Relaxed structures from a DFT study of the etch step (*O)Si(CH3)3 + HCl(g) → (*O)SiCl(CH3)2 + CH4(g) (HCl replacing CH3) on α-cristobalite SiO2(101) with 2.4 OSiMe3 and 2.4 OH per nm²

They can include metastable forms and reference structures, such as a clean host or a free molecule. Learned potentials proposed many of the starting structures, and made any amorphous part.

A slab (C12ClH49O64Si36), relaxed in r2SCAN+rVV10 with the first 40 atoms held:
162
Lattice="12.8567 0 0 -2.0524 12.6918 0 0 0 27.5" pbc="T T F"
H 7.08 2.814 6
H 3.353 5.987 6
H -0.375 9.16 6
H 8.755 12.333 6
H 1.73 0.184 6.474
H 10.859 3.357 6.474
H 7.132 6.53 6.474
H 3.405 9.703 6.474
O 5.86 1.102 7.332
O 2.133 4.275 7.332
O 11.262 7.448 7.332
O 7.535 10.621 7.332
Si 6.589 2.542 7.355
Si 2.862 5.715 7.355
Si -0.866 8.888 7.355
Si 8.264 12.061 7.355
Si 2.254 0.295 7.843
O 9.267 0.518 7.773
Si 11.383 3.467 7.843
O 5.539 3.691 7.773
Si 7.656 6.64 7.843
O 1.812 6.864 7.773
Si 3.929 9.813 7.843
O 10.941 10.037 7.773
O 0 2.816 7.898
O 9.129 5.989 7.898
O 5.402 9.162 7.898
O 1.675 12.335 7.898
Si 5.232 0.017 8.345
O 2.383 1.84 8.29
Si 1.505 3.19 8.345
O 11.512 5.013 8.29
Si 10.634 6.363 8.345
O 7.785 8.186 8.29
Si 6.907 9.536 8.345
O 4.058 11.358 8.29
O 7.806 2.577 8.414
O 4.078 5.75 8.414
O 0.351 8.923 8.414
O 9.481 12.096 8.414
Si 9.103 1.724 8.831
Si 5.376 4.89 8.849
Si 1.649 8.067 8.841
O 10.411 2.671 8.865
O 6.681 5.845 8.866
O 2.955 9.018 8.867
Si 10.777 11.236 8.852
O -0.772 12.188 8.866
O 5.292 0.643 9.83
O 1.546 3.807 9.843
O 10.684 6.993 9.832
O 6.909 10.133 9.858
O 8.871 1.13 10.304
O 5.178 4.288 10.333
O 1.433 7.482 10.326
O 10.571 10.649 10.343
O 9.516 5.109 11.204
O 2.072 11.451 11.223
Si 4.812 0.226 11.308
O 0.438 1.913 11.256
Si 1.089 3.389 11.336
Si 10.201 6.572 11.314
O 5.799 8.267 11.32
Si 6.463 9.739 11.367
O 11.064 0.577 11.665
Si 9.579 1.194 11.748
O 3.7 1.274 11.821
O 7.333 3.743 11.791
Si 5.832 4.336 11.811
O 3.585 6.929 11.765
Si 2.094 7.533 11.796
O 9.11 7.631 11.848
O -0.147 10.119 11.804
Si -1.656 10.7 11.833
O -0.015 4.428 11.894
O 5.379 10.789 11.951
O 6.048 0.261 12.337
Si 12.524 0.914 12.274
O 9.694 2.713 12.298
Si 8.842 4.086 12.265
O 11.451 6.588 12.332
Si 5.068 7.236 12.334
Si 1.36 10.444 12.264
O 2.34 3.436 12.358
O 5.914 5.856 12.36
O 2.176 9.057 12.355
O 7.728 9.782 12.369
O -1.568 12.218 12.391
O 8.677 0.317 12.739
Si 3.59 2.528 12.838
O 4.928 3.434 12.797
O 1.192 6.643 12.781
O 10.309 9.793 12.82
Si -0.14 5.728 12.852
Si 8.972 8.88 12.872
Si 5.281 12.121 12.868
O 12.445 1.543 13.765
O 8.92 4.69 13.768
O 1.424 11.085 13.776
H 12.085 2.429 13.875
O 5.065 7.78 13.854
H 1.177 12.008 13.917
H 8.402 5.474 13.975
H 4.398 8.393 14.191
O 3.359 1.928 14.312
O -0.329 5.265 14.378
O 8.746 8.322 14.354
O 5.122 11.817 14.437
H 7.596 2.292 14.512
H -0.005 8.289 14.668
H 11.116 8.051 14.904
H 5.98 1.814 15.023
H 2.28 10.191 14.951
H 6.627 6.179 15.095
H 6.222 9.722 15.128
H 9.92 1.052 15.223
C 7.029 1.832 15.324
H 3.673 4.842 15.296
H 7.954 11.993 15.339
C -0.763 7.918 15.365
H 0.832 3.369 15.509
Si 7.673 0.119 15.693
C 9.542 0.189 15.774
H 5.106 3.949 15.802
Si -0.373 6.15 15.798
Si 8.005 8.121 15.826
Cl 2.888 9.343 15.757
Si 3.124 2.49 15.869
C 7.297 6.398 15.931
H 2.068 6.475 15.946
H 0.811 1.677 16.001
C 4.045 4.102 16.01
H 8.053 5.615 16.009
C 6.679 9.392 16.059
H 7.125 2.488 16.194
C 1.299 2.638 16.171
H -0.715 8.552 16.253
H 10.242 5.269 16.368
C 1.287 6.145 16.634
H 7.098 10.266 16.558
H 5.881 9.001 16.693
H 3.436 0.212 16.786
H 9.888 0.275 16.808
C 11.224 5.27 16.846
H 6.685 6.336 16.836
C 3.806 1.211 17.031
H 4.893 1.18 17.02
H 11.532 4.227 16.96
H 3.954 4.538 17.008
H 1.566 5.173 17.034
H 9.726 9.362 17.086
H 3.851 11.858 17.147
H 1.105 2.938 17.204
H 10.037 7.628 17.207
C 9.254 8.381 17.181
C 4.895 12.144 17.272
H 1.269 6.861 17.461
H 5.433 11.266 17.626
H 11.127 5.699 17.845
H 6.999 0.214 18.055
H 3.491 1.43 18.055
H 8.733 8.359 18.143

A slab (C12ClH49O64Si36), relaxed in r2SCAN+rVV10 with the first 40 atoms held:
162
Lattice="12.8567 0 0 -2.0524 12.6918 0 0 0 27.5" pbc="T T F"
H 7.08 2.814 6
H 3.353 5.987 6
H -0.375 9.16 6
H 8.755 12.333 6
H 1.73 0.184 6.474
H 10.859 3.357 6.474
H 7.132 6.53 6.474
H 3.405 9.703 6.474
O 5.86 1.102 7.332
O 2.133 4.275 7.332
O 11.262 7.448 7.332
O 7.535 10.621 7.332
Si 6.589 2.542 7.355
Si 2.862 5.715 7.355
Si -0.866 8.888 7.355
Si 8.264 12.061 7.355
Si 2.254 0.295 7.843
O 9.267 0.518 7.773
Si 11.383 3.467 7.843
O 5.539 3.691 7.773
Si 7.656 6.64 7.843
O 1.812 6.864 7.773
Si 3.929 9.813 7.843
O 10.941 10.037 7.773
O 0 2.816 7.898
O 9.129 5.989 7.898
O 5.402 9.162 7.898
O 1.675 12.335 7.898
Si 5.232 0.017 8.345
O 2.383 1.84 8.29
Si 1.505 3.19 8.345
O 11.512 5.013 8.29
Si 10.634 6.363 8.345
O 7.785 8.186 8.29
Si 6.907 9.536 8.345
O 4.058 11.358 8.29
O 7.806 2.577 8.414
O 4.078 5.75 8.414
O 0.351 8.923 8.414
O 9.481 12.096 8.414
Si 9.104 1.723 8.835
Si 5.377 4.891 8.848
Si 1.648 8.069 8.838
O 10.41 2.671 8.866
O 6.682 5.845 8.866
O 2.957 9.016 8.866
Si 10.778 11.235 8.853
O -0.774 12.19 8.865
O 5.28 0.634 9.836
O 1.517 3.802 9.85
O 10.68 6.997 9.829
O 6.94 10.147 9.848
O 8.881 1.125 10.312
O 5.179 4.298 10.336
O 1.426 7.487 10.323
O 10.585 10.641 10.343
O 9.602 5.069 11.221
O 2.115 11.408 11.235
Si 4.835 0.187 11.321
O 0.478 1.89 11.299
Si 10.245 6.551 11.316
O 5.876 8.225 11.265
Si 6.51 9.71 11.343
Si 1.115 3.373 11.357
O 11.089 0.576 11.664
O 7.367 3.768 11.74
O 3.63 6.936 11.665
Si 9.592 1.165 11.756
Si 5.855 4.325 11.804
Si 2.135 7.529 11.769
O -0.113 10.095 11.787
Si -1.621 10.67 11.826
O 3.728 1.219 11.881
O 9.135 7.573 11.885
O 5.399 10.725 11.936
O 0.017 4.382 11.986
O 6.104 0.231 12.314
Si 12.547 0.883 12.295
O 9.68 2.675 12.336
O 2.408 3.432 12.322
Si 8.867 4.069 12.265
O 11.527 6.6 12.292
Si 5.097 7.228 12.275
Si 1.387 10.424 12.3
O 5.902 5.833 12.398
O 2.208 9.032 12.371
O 7.767 9.756 12.351
O -1.551 12.183 12.401
O 8.717 0.247 12.741
Si 3.63 2.511 12.847
O 4.99 3.384 12.785
O 1.277 6.599 12.759
O 10.343 9.752 12.807
Si 5.312 12.062 12.849
Si -0.087 5.741 12.862
Si 9.002 8.852 12.874
O 12.455 1.483 13.799
O 8.905 4.681 13.765
O 5.024 7.838 13.778
O 1.424 11.062 13.792
H 12.057 2.35 13.92
H 8.444 5.507 13.933
H 4.695 8.736 13.888
H 1.053 11.94 13.923
O 3.373 1.994 14.346
O -0.302 5.416 14.424
O 8.748 8.318 14.36
H 0.017 8.497 14.41
O 5.135 11.676 14.398
H 7.596 2.113 14.651
H 11.187 8.228 14.844
H 5.912 1.687 14.957
C -0.647 8.157 15.209
H 9.851 0.287 15.298
H 3.866 4.958 15.253
H 6.5 9.946 15.332
C 6.918 1.654 15.377
H 0.93 3.637 15.398
H 6.868 6.062 15.446
H 2.262 6.856 15.516
H 5.242 3.955 15.705
Si -0.169 6.441 15.736
Si 5.405 12.604 15.764
Si 3.164 2.646 15.866
Si 8.117 8.144 15.885
C 4.205 4.19 15.953
H 5.692 8.548 16.039
H -0.535 8.864 16.035
H 0.805 2.009 16.065
C 1.353 2.951 16.133
H 8.475 5.648 16.082
C 7.653 6.36 16.149
C 6.584 9.171 16.093
C 7.224 12.661 16.172
H 6.937 2.281 16.273
C 1.598 6.554 16.331
H 7.628 11.709 16.514
H 1.965 5.622 16.762
H 10.567 5.678 16.754
H 3.354 11.709 16.79
H 3.258 0.423 16.939
H 9.704 9.74 16.902
H 9.448 0.708 16.96
H 4.196 4.619 16.959
H 4.801 1.261 17.123
C 3.722 1.396 17.12
H 1.181 3.369 17.13
C 11.614 5.7 17.059
H 7.217 6.267 17.149
H 1.628 7.33 17.103
H 10.277 8.09 17.142
C 9.388 8.716 17.119
H 6.595 9.653 17.072
C 4.393 11.81 17.107
H 11.922 4.67 17.253
H 4.766 10.811 17.333
H 3.753 7.013 17.517
H 11.682 6.254 17.999
H 4.409 12.392 18.031
H 3.422 1.72 18.12
H 8.946 8.71 18.119
Cl 4.471 7.205 18.567

A slab (C12ClH49O64Si36), relaxed in r2SCAN+rVV10 with the first 40 atoms held:
162
Lattice="12.8567 0 0 -2.0524 12.6918 0 0 0 27.5" pbc="T T F"
H 7.08 2.814 6
H 3.353 5.987 6
H -0.375 9.16 6
H 8.755 12.333 6
H 1.73 0.184 6.474
H 10.859 3.357 6.474
H 7.132 6.53 6.474
H 3.405 9.703 6.474
O 5.86 1.102 7.332
O 2.133 4.275 7.332
O 11.262 7.448 7.332
O 7.535 10.621 7.332
Si 6.589 2.542 7.355
Si 2.862 5.715 7.355
Si -0.866 8.888 7.355
Si 8.264 12.061 7.355
Si 2.254 0.295 7.843
O 9.267 0.518 7.773
Si 11.383 3.467 7.843
O 5.539 3.691 7.773
Si 7.656 6.64 7.843
O 1.812 6.864 7.773
Si 3.929 9.813 7.843
O 10.941 10.037 7.773
O 0 2.816 7.898
O 9.129 5.989 7.898
O 5.402 9.162 7.898
O 1.675 12.335 7.898
Si 5.232 0.017 8.345
O 2.383 1.84 8.29
Si 1.505 3.19 8.345
O 11.512 5.013 8.29
Si 10.634 6.363 8.345
O 7.785 8.186 8.29
Si 6.907 9.536 8.345
O 4.058 11.358 8.29
O 7.806 2.577 8.414
O 4.078 5.75 8.414
O 0.351 8.923 8.414
O 9.481 12.096 8.414
Si 9.103 1.723 8.833
Si 5.377 4.892 8.848
Si 1.648 8.069 8.84
O 10.411 2.671 8.866
O 6.682 5.845 8.866
O 2.957 9.016 8.866
Si 10.778 11.235 8.854
O -0.774 12.19 8.865
O 5.277 0.635 9.836
O 1.534 3.802 9.847
O 10.678 6.998 9.83
O 6.926 10.15 9.848
O 8.875 1.128 10.308
O 5.186 4.297 10.336
O 1.43 7.485 10.326
O 10.585 10.638 10.344
O 9.596 5.068 11.211
O 2.115 11.412 11.246
Si 4.835 0.192 11.322
O 0.487 1.884 11.285
Si 1.121 3.368 11.349
Si 10.24 6.549 11.316
O 5.861 8.233 11.265
Si 6.499 9.716 11.346
O 11.093 0.577 11.636
Si 9.598 1.165 11.745
O 3.623 6.932 11.686
O 7.368 3.767 11.758
Si 5.856 4.328 11.807
Si 2.128 7.528 11.778
O -0.114 10.097 11.792
Si -1.624 10.668 11.829
O 3.729 1.225 11.88
O 9.131 7.568 11.893
O 0.015 4.384 11.95
O 5.396 10.728 11.959
O 6.109 0.242 12.308
Si 12.546 0.883 12.28
O 9.691 2.676 12.327
O 2.4 3.429 12.333
Si 8.874 4.068 12.263
O 11.518 6.591 12.298
Si 5.095 7.231 12.281
O 7.767 9.757 12.341
Si 1.384 10.426 12.308
O 5.909 5.84 12.392
O 2.204 9.032 12.375
O -1.56 12.182 12.403
O 8.727 0.248 12.731
O 4.983 3.394 12.787
O 1.263 6.601 12.767
O 10.342 9.745 12.809
Si 3.629 2.513 12.852
Si -0.091 5.725 12.851
Si 8.995 8.852 12.875
Si 5.314 12.078 12.855
O 12.437 1.497 13.777
O 8.936 4.686 13.762
O 5.046 7.838 13.786
O 1.42 11.057 13.802
H 12.051 2.372 13.882
H 8.432 5.486 13.938
H 4.658 8.709 13.913
H 1.086 11.95 13.933
O 3.381 1.988 14.35
O -0.303 5.343 14.398
O 8.727 8.335 14.366
O 5.139 11.739 14.416
H 7.619 2.19 14.547
H -0.017 8.406 14.569
H 5.95 1.772 14.931
H 11.121 8.131 14.853
H 3.702 4.978 15.133
H 9.898 0.52 15.221
H 6.69 6.122 15.195
H 6.415 9.925 15.242
C 6.972 1.754 15.313
C -0.746 8.034 15.294
H 0.851 3.508 15.432
Si 7.529 0.027 15.734
H 5.132 4.086 15.655
Si -0.306 6.293 15.769
Si 8.01 8.11 15.845
Si 3.148 2.661 15.86
C 4.08 4.274 15.88
H 2.116 6.74 15.86
H 0.843 1.846 16.019
H 8.188 5.588 15.993
C 7.409 6.352 15.986
C 9.363 0.078 16.065
C 1.319 2.822 16.139
C 6.556 9.244 16.08
H 7.028 2.408 16.187
H -0.697 8.699 16.16
H 5.634 8.675 16.203
H 7.744 11.788 16.259
H 10.344 5.427 16.382
C 1.372 6.357 16.562
H 9.552 0.707 16.941
H 4.029 4.767 16.853
H 1.718 5.393 16.931
C 11.318 5.434 16.878
H 6.867 6.254 16.932
H 3.486 11.85 16.903
H 3.426 0.484 17
H 11.648 4.399 17.011
H 6.702 9.847 16.977
H 4.904 1.443 17.129
C 3.817 1.495 17.14
H 9.623 9.526 17.064
H 1.113 3.175 17.153
H 10.123 7.837 17.156
C 9.261 8.5 17.167
C 4.536 11.992 17.163
H 1.336 7.049 17.409
H 4.94 11.02 17.447
H 9.581 4.102 17.853
H 11.222 5.899 17.861
H 4.581 12.644 18.039
H 3.509 1.829 18.134
H 8.783 8.414 18.147
Cl 8.695 3.485 18.554

A slab (C12ClH49O64Si36), relaxed in r2SCAN+rVV10 with the first 40 atoms held:
162
Lattice="12.8567 0 0 -2.0524 12.6918 0 0 0 27.5" pbc="T T F"
H 7.08 2.814 6
H 3.353 5.987 6
H -0.375 9.16 6
H 8.755 12.333 6
H 1.73 0.184 6.474
H 10.859 3.357 6.474
H 7.132 6.53 6.474
H 3.405 9.703 6.474
O 5.86 1.102 7.332
O 2.133 4.275 7.332
O 11.262 7.448 7.332
O 7.535 10.621 7.332
Si 6.589 2.542 7.355
Si 2.862 5.715 7.355
Si -0.866 8.888 7.355
Si 8.264 12.061 7.355
Si 2.254 0.295 7.843
O 9.267 0.518 7.773
Si 11.383 3.467 7.843
O 5.539 3.691 7.773
Si 7.656 6.64 7.843
O 1.812 6.864 7.773
Si 3.929 9.813 7.843
O 10.941 10.037 7.773
O 0 2.816 7.898
O 9.129 5.989 7.898
O 5.402 9.162 7.898
O 1.675 12.335 7.898
Si 5.232 0.017 8.345
O 2.383 1.84 8.29
Si 1.505 3.19 8.345
O 11.512 5.013 8.29
Si 10.634 6.363 8.345
O 7.785 8.186 8.29
Si 6.907 9.536 8.345
O 4.058 11.358 8.29
O 7.806 2.577 8.414
O 4.078 5.75 8.414
O 0.351 8.923 8.414
O 9.481 12.096 8.414
Si 9.103 1.723 8.835
Si 5.377 4.891 8.848
Si 1.648 8.069 8.839
O 10.41 2.671 8.866
O 6.681 5.845 8.866
O 2.957 9.016 8.865
Si 10.778 11.235 8.854
O -0.774 12.19 8.865
O 5.28 0.634 9.836
O 1.52 3.801 9.85
O 10.68 6.999 9.828
O 6.936 10.147 9.849
O 8.877 1.125 10.31
O 5.182 4.297 10.337
O 1.425 7.486 10.323
O 10.586 10.64 10.343
O 9.598 5.071 11.215
O 2.112 11.413 11.239
Si 4.834 0.191 11.321
O 0.479 1.891 11.3
Si 10.242 6.552 11.314
O 5.865 8.231 11.265
Si 6.505 9.713 11.345
Si 1.115 3.374 11.357
O 11.088 0.576 11.653
O 7.368 3.771 11.749
O 3.625 6.933 11.669
Si 9.593 1.166 11.752
Si 5.856 4.328 11.807
Si 2.131 7.529 11.771
O -0.114 10.098 11.792
Si -1.623 10.671 11.828
O 3.729 1.226 11.876
O 9.132 7.575 11.88
O 5.398 10.729 11.943
O 0.015 4.386 11.977
O 6.104 0.236 12.314
Si 12.543 0.884 12.292
O 9.684 2.676 12.33
O 2.405 3.435 12.327
Si 8.871 4.071 12.264
O 11.521 6.6 12.293
Si 5.092 7.231 12.276
Si 1.386 10.426 12.304
O 5.903 5.839 12.394
O 2.207 9.033 12.37
O 7.763 9.754 12.352
O -1.556 12.184 12.403
O 8.719 0.25 12.739
Si 3.629 2.515 12.848
O 4.987 3.391 12.788
O 1.27 6.603 12.761
O 10.341 9.751 12.806
Si -0.092 5.74 12.861
Si 8.999 8.851 12.873
Si 5.311 12.069 12.852
O 12.441 1.484 13.795
O 8.925 4.68 13.765
O 5.021 7.839 13.78
O 1.427 11.059 13.797
H 12.045 2.353 13.913
H 8.463 5.505 13.943
H 4.692 8.737 13.892
H 1.078 11.947 13.929
O 3.376 1.989 14.345
O -0.307 5.401 14.418
O 8.748 8.313 14.359
H 0.011 8.486 14.45
O 5.135 11.697 14.404
H 7.614 2.143 14.64
H 11.171 8.208 14.845
H 5.932 1.716 14.953
C -0.67 8.134 15.23
H 9.872 0.3 15.257
H 3.832 4.96 15.252
H 6.522 9.964 15.299
C 6.94 1.684 15.369
H 0.914 3.61 15.398
H 6.816 6.076 15.358
H 2.23 6.851 15.571
H 5.218 3.972 15.704
Si -0.199 6.411 15.744
Si 5.428 12.636 15.76
Si 3.156 2.64 15.865
Si 8.09 8.128 15.871
H 0.805 1.974 16.047
C 4.179 4.196 15.952
H 5.676 8.607 16.043
C 1.342 2.922 16.128
H 8.388 5.625 16.059
C 7.577 6.352 16.097
H -0.577 8.828 16.068
C 6.589 9.201 16.074
C 7.253 12.69 16.141
H 6.962 2.313 16.264
C 1.558 6.521 16.369
H 7.656 11.741 16.493
H 10.521 5.633 16.716
H 1.927 5.581 16.777
H 3.396 11.742 16.827
H 3.279 0.422 16.948
H 9.491 0.747 16.917
H 4.166 4.626 16.957
C 11.564 5.644 17.035
H 6.624 9.703 17.042
H 9.68 9.669 16.967
H 4.812 1.28 17.125
C 3.731 1.401 17.122
H 1.16 3.327 17.127
H 7.098 6.259 17.076
H 10.238 8.005 17.144
C 9.354 8.639 17.137
C 4.438 11.861 17.129
H 11.865 4.607 17.201
H 1.573 7.274 17.163
H 4.823 10.871 17.379
H 3.758 7.019 17.493
H 11.622 6.169 17.991
H 4.459 12.467 18.038
H 3.43 1.727 18.121
H 8.901 8.594 18.131
Cl 4.467 7.247 18.541

A slab (C11ClH45O64Si36), relaxed in r2SCAN+rVV10 with the first 40 atoms held:
157
Lattice="12.8567 0 0 -2.0524 12.6918 0 0 0 27.5" pbc="T T F"
H 7.08 2.814 6
H 3.353 5.987 6
H -0.375 9.16 6
H 8.755 12.333 6
H 1.73 0.184 6.474
H 10.859 3.357 6.474
H 7.132 6.53 6.474
H 3.405 9.703 6.474
O 5.86 1.102 7.332
O 2.133 4.275 7.332
O 11.262 7.448 7.332
O 7.535 10.621 7.332
Si 6.589 2.542 7.355
Si 2.862 5.715 7.355
Si -0.866 8.888 7.355
Si 8.264 12.061 7.355
Si 2.254 0.295 7.843
O 9.267 0.518 7.773
Si 11.383 3.467 7.843
O 5.539 3.691 7.773
Si 7.656 6.64 7.843
O 1.812 6.864 7.773
Si 3.929 9.813 7.843
O 10.941 10.037 7.773
O 0 2.816 7.898
O 9.129 5.989 7.898
O 5.402 9.162 7.898
O 1.675 12.335 7.898
Si 5.232 0.017 8.345
O 2.383 1.84 8.29
Si 1.505 3.19 8.345
O 11.512 5.013 8.29
Si 10.634 6.363 8.345
O 7.785 8.186 8.29
Si 6.907 9.536 8.345
O 4.058 11.358 8.29
O 7.806 2.577 8.414
O 4.078 5.75 8.414
O 0.351 8.923 8.414
O 9.481 12.096 8.414
Si 9.103 1.723 8.829
Si 5.378 4.89 8.846
Si 1.649 8.067 8.843
O 10.409 2.673 8.866
O 6.679 5.849 8.867
O 2.956 9.016 8.865
Si 10.779 11.237 8.851
O -0.773 12.191 8.866
O 5.293 0.639 9.834
O 1.539 3.819 9.838
O 10.67 6.998 9.832
O 6.902 10.139 9.855
O 8.876 1.11 10.296
O 5.204 4.263 10.325
O 1.435 7.481 10.328
O 10.586 10.649 10.344
Si 4.836 0.229 11.325
O 0.438 1.935 11.26
Si 1.095 3.408 11.335
O 9.518 5.143 11.253
Si 10.217 6.597 11.328
O 2.126 11.446 11.261
O 5.818 8.306 11.377
Si 6.473 9.78 11.373
O 11.088 0.552 11.636
Si 9.612 1.194 11.723
O 3.616 6.931 11.706
O 3.715 1.273 11.837
O 7.365 3.728 11.816
Si 5.861 4.317 11.8
Si 2.126 7.544 11.787
O -0.102 10.126 11.775
Si -1.599 10.717 11.815
O -0.004 4.443 11.913
O 9.138 7.665 11.881
O 5.411 10.841 11.963
O 9.764 2.723 12.229
O 6.084 0.31 12.344
Si 12.538 0.911 12.26
O 2.36 3.454 12.337
Si 8.877 4.073 12.285
O 5.94 5.846 12.324
O 11.489 6.628 12.317
Si 5.083 7.219 12.317
O 7.768 9.847 12.34
Si 1.395 10.447 12.309
O 2.204 9.053 12.356
O -1.518 12.237 12.367
O 8.711 0.364 12.755
Si 3.599 2.54 12.832
O 4.946 3.436 12.793
Si -0.112 5.759 12.85
O 1.24 6.639 12.781
Si 9.007 8.952 12.844
O 10.356 9.832 12.823
Si 5.312 12.17 12.882
O 12.425 1.52 13.759
O 8.989 4.593 13.812
O 4.974 7.775 13.837
O 1.403 11.072 13.806
H 12.03 2.39 13.868
H 1.075 11.97 13.925
H 8.365 5.235 14.169
O 3.347 1.986 14.322
O -0.324 5.333 14.386
O 8.746 8.462 14.363
H 7.514 2.351 14.535
H 5.306 7.191 14.528
O 5.176 11.868 14.457
H -0.064 8.392 14.657
H 5.878 1.84 14.943
H 11.067 8.096 14.863
H 9.903 0.74 15.101
H 5.919 9.497 15.143
H 3.562 4.958 15.163
C 6.903 1.885 15.312
C -0.818 7.992 15.342
H 0.792 3.462 15.44
H 5.039 4.104 15.621
Si 7.569 0.196 15.733
Si 3.093 2.622 15.841
Si -0.386 6.238 15.786
Cl 7.192 6.322 15.798
Si 7.986 8.28 15.783
C 3.99 4.257 15.885
H 2.026 6.724 15.935
C 9.406 0.402 16.012
H 0.79 1.793 16.006
C 6.56 9.406 16.017
C 1.266 2.767 16.133
H 6.929 2.547 16.182
H -0.807 8.631 16.229
H 6.938 10.397 16.267
H 10.242 5.333 16.39
H 7.875 12.202 16.363
C 1.277 6.311 16.615
H 9.551 1.179 16.769
H 3.413 0.415 16.896
H 3.952 4.73 16.869
C 11.23 5.352 16.855
H 5.951 9.059 16.856
H 11.551 4.313 16.974
H 1.632 5.346 16.971
H 3.685 11.825 17.01
C 3.779 1.427 17.087
H 4.866 1.396 17.083
H 9.944 7.622 17.143
H 1.069 3.11 17.152
C 9.166 8.379 17.195
H 9.644 9.362 17.204
C 4.7 12.152 17.237
H 1.213 6.984 17.475
H 5.253 11.288 17.606
H 11.141 5.786 17.853
H 6.7 0.189 18.05
H 3.455 1.709 18.093
H 8.622 8.254 18.133

A slab (C11ClH45O64Si36), relaxed in r2SCAN+rVV10 with the first 40 atoms held:
157
Lattice="12.8567 0 0 -2.0524 12.6918 0 0 0 27.5" pbc="T T F"
H 7.08 2.814 6
H 3.353 5.987 6
H -0.375 9.16 6
H 8.755 12.333 6
H 1.73 0.184 6.474
H 10.859 3.357 6.474
H 7.132 6.53 6.474
H 3.405 9.703 6.474
O 5.86 1.102 7.332
O 2.133 4.275 7.332
O 11.262 7.448 7.332
O 7.535 10.621 7.332
Si 6.589 2.542 7.355
Si 2.862 5.715 7.355
Si -0.866 8.888 7.355
Si 8.264 12.061 7.355
Si 2.254 0.295 7.843
O 9.267 0.518 7.773
Si 11.383 3.467 7.843
O 5.539 3.691 7.773
Si 7.656 6.64 7.843
O 1.812 6.864 7.773
Si 3.929 9.813 7.843
O 10.941 10.037 7.773
O 0 2.816 7.898
O 9.129 5.989 7.898
O 5.402 9.162 7.898
O 1.675 12.335 7.898
Si 5.232 0.017 8.345
O 2.383 1.84 8.29
Si 1.505 3.19 8.345
O 11.512 5.013 8.29
Si 10.634 6.363 8.345
O 7.785 8.186 8.29
Si 6.907 9.536 8.345
O 4.058 11.358 8.29
O 7.806 2.577 8.414
O 4.078 5.75 8.414
O 0.351 8.923 8.414
O 9.481 12.096 8.414
Si 9.104 1.724 8.834
Si 5.375 4.89 8.845
Si 1.649 8.068 8.841
O 10.41 2.673 8.865
O 6.68 5.845 8.867
O 2.957 9.016 8.865
Si 10.779 11.235 8.852
O -0.774 12.191 8.865
O 5.289 0.635 9.835
O 1.527 3.808 9.846
O 10.681 7.002 9.828
O 6.911 10.143 9.853
O 8.887 1.129 10.311
O 5.174 4.277 10.323
O 1.44 7.48 10.326
O 10.59 10.64 10.343
O 9.597 5.075 11.209
O 2.152 11.402 11.243
Si 4.856 0.188 11.323
O 0.498 1.887 11.283
Si 10.253 6.55 11.315
O 5.877 8.244 11.33
Si 1.13 3.372 11.351
Si 6.508 9.729 11.365
O 11.106 0.583 11.644
Si 9.612 1.175 11.747
O 7.375 3.738 11.708
O 3.642 6.923 11.68
Si 5.865 4.302 11.783
Si 2.147 7.519 11.776
O -0.089 10.108 11.766
Si -1.597 10.676 11.818
O 3.736 1.21 11.876
O 9.148 7.574 11.895
O 0.026 4.375 11.978
O 5.42 10.741 12
Si 8.866 4.064 12.243
O 6.123 0.25 12.316
Si 12.562 0.887 12.281
O 9.707 2.688 12.323
O 2.421 3.428 12.318
O 11.533 6.589 12.291
Si 5.107 7.204 12.302
O 7.804 9.783 12.326
Si 1.408 10.421 12.3
O 5.933 5.814 12.358
O 2.214 9.022 12.373
O -1.541 12.187 12.397
O 8.741 0.269 12.741
Si 3.641 2.504 12.842
O 5.003 3.374 12.778
O 1.282 6.59 12.763
O 10.38 9.748 12.806
Si -0.08 5.728 12.862
Si 9.025 8.874 12.85
Si 5.33 12.098 12.885
O 8.87 4.692 13.742
O 12.465 1.497 13.78
O 5.042 7.705 13.837
O 1.429 11.054 13.793
H 12.085 2.374 13.893
H 8.322 5.469 13.886
H 1.113 11.955 13.915
H 4.871 8.622 14.067
O 3.387 1.983 14.339
O -0.306 5.38 14.415
O 8.753 8.362 14.353
H 0.041 8.467 14.519
O 5.159 11.8 14.452
H 7.665 2.26 14.58
H 11.187 8.194 14.843
H 6.009 1.809 14.979
H 9.987 0.514 15.122
H 3.811 4.935 15.22
C 7.035 1.806 15.35
H 6.702 6.22 15.281
C -0.67 8.102 15.265
H 0.909 3.559 15.445
Si 7.625 0.081 15.75
H 5.208 3.986 15.724
H 2.21 6.763 15.686
Si -0.226 6.365 15.763
Si 8.105 8.153 15.835
Si 3.171 2.618 15.865
C 4.16 4.197 15.946
C 9.469 0.146 16.009
H 0.834 1.899 16.036
H 8.24 5.672 16.004
C 7.459 6.434 16.041
Cl 6.467 9.398 16.031
H -0.601 8.778 16.121
H 7.084 2.455 16.229
C 1.352 2.854 16.15
H 7.834 11.865 16.27
C 1.502 6.425 16.446
H 10.441 5.564 16.587
H 9.691 0.836 16.829
H 1.846 5.466 16.829
H 3.357 0.384 16.902
H 4.111 4.662 16.934
H 9.655 9.699 16.94
C 11.458 5.592 16.984
H 6.963 6.354 17.011
H 3.709 11.744 17.023
H 4.879 1.263 17.05
C 3.797 1.368 17.087
C 9.297 8.687 17.14
H 1.166 3.222 17.163
H 11.76 4.56 17.176
H 10.16 8.024 17.189
H 1.537 7.147 17.267
C 4.723 12.074 17.255
H 5.271 11.222 17.656
H 11.442 6.12 17.94
H 6.711 0.135 18.044
H 3.524 1.663 18.104
H 8.804 8.685 18.114
